Relaxed surfaces of Hf3N5ScCa (C2/m)

Miller indices refer to the conventional cell with roughly a = 23.1 Å, b = 3.2 Å, c = 6.5 Å, beta = 97.4°. A slab's termination, or an adsorbate's site, needn't be the most stable one. Unless it was free, the lattice is the bulk crystal's, which may come from another functional.

A (100) slab (2 Ca, 6 Hf, 10 N and 2 Sc atoms), relaxed in r2SCAN:
20
Lattice="3.221 0 0 0 6.5143 0 0 0 24.2747" pbc="T T F"
Ca 1.611 1.753 7.429
N 0 6.475 7.646
N 0 3.543 7.702
Hf 1.611 5.041 7.793
Sc 0 0.203 9.894
N 1.611 1.793 9.882
Hf 0 3.322 9.884
N 1.611 5.002 9.877
N 0 0.12 12.143
Hf 1.611 1.768 12.137
N 0 3.416 12.132
Hf 1.611 5.025 12.137
Hf 0 0.214 14.39
N 1.611 1.742 14.392
Sc 0 3.332 14.381
N 1.611 5.048 14.398
Hf 1.611 5.009 16.482
N 0 3.575 16.629
N 0 6.507 16.573
Ca 1.611 1.783 16.846

A (100) slab with Ca2Hf2N4 beyond the crystal's formula (4 Ca, 8 Hf, 14 N and 2 Sc atoms), relaxed in r2SCAN:
28
Lattice="3.221 0 0 0 6.5143 0 0 0 29.0816" pbc="T T F"
Ca 1.611 1.802 7.449
N 0 6.495 7.555
N 0 3.566 7.786
Hf 1.611 5.094 7.788
N 1.611 5.005 9.902
Ca 0 0.273 9.963
Hf 0 3.462 9.966
N 1.611 2.022 10.092
N 0 0.308 12.332
Hf 1.611 1.901 12.288
N 0 3.516 12.26
Sc 1.611 5.16 12.284
Hf 0 0.279 14.541
N 1.611 1.906 14.548
Hf 0 3.536 14.541
N 1.611 5.166 14.534
N 0 0.25 16.75
Sc 1.611 1.911 16.798
N 0 3.555 16.821
Hf 1.611 5.17 16.794
N 1.611 5.049 18.99
Ca 0 0.284 19.119
Hf 0 3.61 19.116
N 1.611 2.066 19.18
Hf 1.611 1.978 21.293
N 0 3.505 21.296
N 0 0.576 21.526
Ca 1.611 5.269 21.633

A (100) slab with CaHfNSc beyond the crystal's formula (8 Ca, 22 Hf, 36 N and 8 Sc atoms), relaxed in r2SCAN:
74
Lattice="3.221 0 0 0 13.0285 0 0 0 35.741" pbc="T T F"
Ca 1.611 8.345 7.347
Ca 1.611 1.718 7.395
N 0 13.011 7.644
N 0 10.045 7.676
Hf 1.611 11.558 7.803
N 1.611 8.261 9.844
Sc 0 0.245 9.872
N 1.611 1.84 9.882
Hf 0 3.466 9.938
Sc 0 6.594 9.937
Hf 0 9.8 9.866
N 1.611 11.513 9.876
N 1.611 4.982 9.979
N 0 0.13 12.133
Hf 1.611 1.766 12.124
N 0 3.396 12.115
N 0 6.646 12.127
Hf 1.611 8.277 12.123
N 0 9.91 12.139
Hf 1.611 11.528 12.103
Hf 1.611 5.027 12.208
N 1.611 1.725 14.345
N 1.611 8.26 14.341
Hf 0 0.153 14.399
Sc 0 3.389 14.416
Hf 0 6.665 14.412
Sc 0 9.9 14.391
N 1.611 11.561 14.391
N 1.611 5.04 14.452
N 0 0.017 16.559
N 0 6.539 16.586
Ca 1.611 1.802 16.725
Hf 1.611 5.052 16.68
Ca 1.611 8.32 16.724
N 0 10.082 16.737
Hf 1.611 11.556 16.696
N 0 3.556 16.784
Ca 0 0.245 19.016
Hf 0 3.518 19.045
N 1.611 4.993 19.004
Ca 0 6.755 19.017
N 1.611 11.519 18.957
Hf 0 10.023 19.061
N 1.611 2.029 19.182
N 1.611 8.536 19.155
Hf 1.611 1.894 21.342
Sc 1.611 5.175 21.35
Hf 1.611 8.41 21.329
N 0 10.035 21.289
Sc 1.611 11.686 21.325
N 0 0.322 21.396
N 0 3.514 21.35
N 0 6.815 21.4
Hf 0 10.048 23.533
Hf 0 0.28 23.617
N 1.611 1.917 23.608
Hf 0 3.547 23.638
N 1.611 5.165 23.602
Hf 0 6.798 23.618
N 1.611 8.429 23.614
N 1.611 11.679 23.626
Sc 1.611 8.481 25.804
N 0 10.093 25.762
Hf 1.611 11.609 25.803
N 0 0.207 25.859
Sc 1.611 1.801 25.869
N 0 3.562 25.865
Hf 1.611 5.275 25.875
N 0 6.814 25.897
Hf 0 3.517 27.938
N 1.611 2.064 28.097
N 1.611 5.03 28.065
Ca 0 0.328 28.346
Ca 0 6.73 28.394
